Relaxed structures from a DFT study of interstitial Sc in Si (Fd-3m)

They can include metastable forms and reference structures, such as a clean host or a free molecule. Learned potentials proposed many of the starting structures, and made any amorphous part.

A periodic cell (ScSi256, net moment 3 μB), relaxed in r2SCAN:
257
Lattice="-10.8885 10.8885 10.8885 10.8885 -10.8885 10.8885 10.8885 10.8885 -10.8885" pbc="T T T"
Si 12.248 9.459 -6.805
Si 9.458 12.249 -6.805
Si 8.147 8.148 -5.458
Si 13.622 8.152 -5.432
Si 10.802 10.803 -5.359
Si 8.151 13.623 -5.431
Si 9.528 4.083 -4.084
Si 6.795 6.796 -4.082
Si 12.253 6.795 -4.08
Si 6.794 12.254 -4.08
Si 9.467 9.468 -4.024
Si 10.89 2.722 -2.723
Si 8.167 5.443 -2.723
Si 13.612 5.438 -2.717
Si 10.902 8.148 -2.703
Si 5.442 8.168 -2.723
Si 2.721 10.891 -2.723
Si 8.147 10.903 -2.703
Si 5.437 13.613 -2.717
Si 9.53 1.363 -1.363
Si 6.805 4.084 -1.362
Si 12.25 4.08 -1.358
Si 17.684 4.084 -1.37
Si 4.083 6.807 -1.362
Si 9.525 6.796 -1.352
Si 1.362 9.531 -1.363
Si 6.795 9.527 -1.352
Si 4.079 12.251 -1.358
Si 4.083 17.685 -1.37
Si 10.887 0.003 0.002
Si 2.733 2.735 -0.014
Si 8.171 2.725 -0.005
Si 13.61 2.719 0.002
Si 19.035 2.708 -0.018
Si 5.446 5.447 -0.002
Si 10.891 5.439 0.005
Si 16.33 5.443 0.002
Si 2.723 8.172 -0.005
Si 8.167 8.168 0.002
Si 13.612 8.161 0.006
Si 0.001 10.888 0.002
Si 5.438 10.892 0.005
Si 2.718 13.611 0.002
Si 8.16 13.613 0.006
Si 5.442 16.331 0.002
Si 2.707 19.036 -0.018
Si 1.36 1.361 1.293
Si 9.527 -1.36 1.363
Si 14.968 -1.36 1.363
Si 6.814 1.365 1.358
Si 12.248 1.361 1.363
Si 17.682 1.356 1.358
Si 4.086 4.088 1.357
Si 9.529 4.082 1.363
Si 14.97 4.082 1.363
Si 1.364 6.815 1.358
Si 6.806 6.807 1.361
Si 12.25 6.803 1.365
Si -1.361 9.528 1.363
Si 4.081 9.53 1.363
Si 9.528 9.529 1.362
Si 1.36 12.249 1.363
Si 6.802 12.251 1.365
Si -1.361 14.969 1.362
Si 4.081 14.971 1.363
Si 1.355 17.684 1.358
Si 2.806 -0.085 2.637
Si -0.086 2.807 2.637
Si 10.887 -2.721 2.725
Si 8.167 0.001 2.724
Si 13.608 0.001 2.723
Si 19.039 -0.013 2.71
Si 5.457 2.735 2.71
Si 10.888 2.721 2.723
Si 16.33 2.721 2.724
Si 8.171 5.449 2.72
Si 13.61 5.442 2.725
Si 2.733 5.459 2.71
Si 0 8.168 2.724
Si 5.448 8.172 2.72
Si 10.89 8.168 2.722
Si -2.722 10.888 2.725
Si 2.72 10.889 2.723
Si 8.167 10.891 2.722
Si 0 13.609 2.723
Si 5.441 13.611 2.725
Si 2.72 16.331 2.724
Si -0.014 19.04 2.71
Si 9.53 -4.086 4.085
Si 6.814 -1.364 4.088
Si 12.248 -1.36 4.084
Si 17.683 -1.365 4.079
Sc 1.36 1.361 4.083
Si 4.15 1.361 4.083
Si 9.528 1.361 4.084
Si 14.968 1.361 4.084
Si 6.814 4.086 4.079
Si 12.248 4.081 4.084
Si 17.682 4.086 4.088
Si 1.36 4.152 4.084
Si -1.366 6.815 4.088
Si 4.085 6.815 4.079
Si 9.53 6.808 4.082
Si 14.967 6.808 4.085
Si -4.087 9.531 4.085
Si 1.36 9.529 4.083
Si 6.807 9.531 4.082
Si -1.361 12.249 4.083
Si 4.08 12.249 4.084
Si 1.36 14.969 4.084
Si -1.366 17.684 4.079
Si 4.085 17.684 4.088
Si 10.89 -5.446 5.445
Si 8.171 -2.727 5.447
Si 13.61 -2.721 5.442
Si 10.888 0.001 5.444
Si 16.33 0.001 5.443
Si 8.167 2.721 5.443
Si 13.609 2.721 5.444
Si 10.887 5.442 5.442
Si 16.325 5.449 5.447
Si 5.462 5.463 5.43
Si -2.728 8.172 5.447
Si 2.72 8.168 5.444
Si 8.17 8.171 5.441
Si 13.607 8.168 5.445
Si 0 10.889 5.444
Si 5.441 10.888 5.442
Si -2.722 13.611 5.442
Si 2.72 13.61 5.444
Si 8.167 13.608 5.445
Si 0 16.331 5.443
Si 5.448 16.326 5.447
Si 5.457 -0.012 5.457
Si 2.806 2.807 5.53
Si -0.014 5.459 5.457
Si 9.528 -6.807 6.805
Si 6.806 -4.085 6.806
Si 12.25 -4.081 6.802
Si 4.087 -1.366 6.81
Si 9.529 -1.36 6.804
Si 14.97 -1.36 6.804
Si 6.814 1.356 6.809
Si 12.248 1.361 6.804
Si -1.367 4.088 6.81
Si 9.527 4.082 6.804
Si 14.968 4.082 6.805
Si -4.086 6.807 6.806
Si 1.355 6.815 6.809
Si 6.813 6.814 6.806
Si 12.247 6.803 6.802
Si -1.361 9.53 6.804
Si 4.081 9.528 6.804
Si 9.527 9.528 6.803
Si 1.36 12.249 6.804
Si 6.802 12.248 6.802
Si -4.082 12.251 6.802
Si 4.081 14.969 6.805
Si 1.36 1.361 6.874
Si 4.141 4.142 6.865
Si 8.167 -5.446 8.165
Si 13.612 -5.439 8.161
Si 5.446 -2.725 8.169
Si 10.891 -2.717 8.162
Si 2.733 -0.013 8.181
Si 8.171 -0.003 8.172
Si -0.014 2.735 8.181
Si 5.462 2.708 8.185
Si 10.887 2.719 8.165
Si -2.726 5.447 8.169
Si 8.167 5.443 8.165
Si 13.606 5.439 8.162
Si 2.707 5.463 8.185
Si -5.447 8.168 8.165
Si -0.004 8.172 8.172
Si 5.442 8.168 8.165
Si 10.885 8.161 8.161
Si -2.718 10.892 8.162
Si 2.718 10.888 8.165
Si 8.16 10.886 8.161
Si -5.441 13.613 8.16
Si 5.438 13.607 8.162
Si 12.253 -6.802 9.518
Si 4.083 -4.085 9.529
Si 9.526 -4.075 9.519
Si 1.364 -1.364 9.538
Si 6.806 -1.362 9.529
Si -1.366 1.365 9.538
Si 4.085 1.356 9.538
Si 9.53 1.359 9.53
Si -4.086 4.084 9.529
Si 1.355 4.086 9.538
Si 6.813 4.084 9.537
Si 12.247 4.08 9.525
Si -1.363 6.807 9.529
Si 4.083 6.814 9.537
Si 9.526 6.804 9.526
Si -4.076 9.527 9.519
Si 1.358 9.531 9.53
Si 6.803 9.526 9.526
Si 12.244 9.524 9.518
Si 4.078 12.248 9.525
Si 9.523 12.245 9.518
Si -6.803 12.254 9.518
Si 10.902 -5.426 10.87
Si 8.167 -2.721 10.89
Si 0 0.001 10.89
Si 5.448 -0.003 10.895
Si 2.72 2.721 10.89
Si 8.17 2.718 10.894
Si -0.004 5.449 10.895
Si 5.442 5.443 10.89
Si 10.885 5.438 10.884
Si -2.722 8.168 10.89
Si 2.717 8.171 10.894
Si 8.163 8.163 10.886
Si -5.427 10.903 10.87
Si 5.437 10.886 10.884
Si 10.875 10.876 10.874
Si 9.467 -6.746 12.191
Si 6.795 -4.075 12.249
Si -4.076 6.797 12.249
Si 6.803 6.804 12.249
Si -6.747 9.468 12.191
Si 9.522 9.523 12.245
Si 4.081 -1.36 12.252
Si 1.36 1.361 12.252
Si 6.807 1.359 12.253
Si -1.361 4.082 12.252
Si 4.081 4.082 12.25
Si 1.358 6.808 12.253
Si 8.147 -5.426 13.625
Si 5.438 -2.717 13.615
Si 2.72 0.001 13.612
Si 0 2.721 13.612
Si 5.441 2.719 13.611
Si -2.718 5.439 13.615
Si 2.718 5.442 13.611
Si 8.16 5.438 13.608
Si -5.427 8.148 13.625
Si 5.437 8.161 13.608
Si 1.36 -1.36 14.972
Si -1.361 1.361 14.972
Si 4.08 1.361 14.972
Si -4.082 4.08 14.974
Si 1.36 4.082 14.972
Si 6.802 4.08 14.97
Si 4.079 6.803 14.97
Si 0 0.001 16.332
Si 5.441 0.002 16.333
Si 2.72 2.721 16.332
Si 5.438 5.439 16.329
Si 4.081 -1.36 17.694
Si 1.36 1.361 17.692
Si 4.081 4.082 17.692
Si 2.72 0.001 19.053
Si 0 2.721 19.053
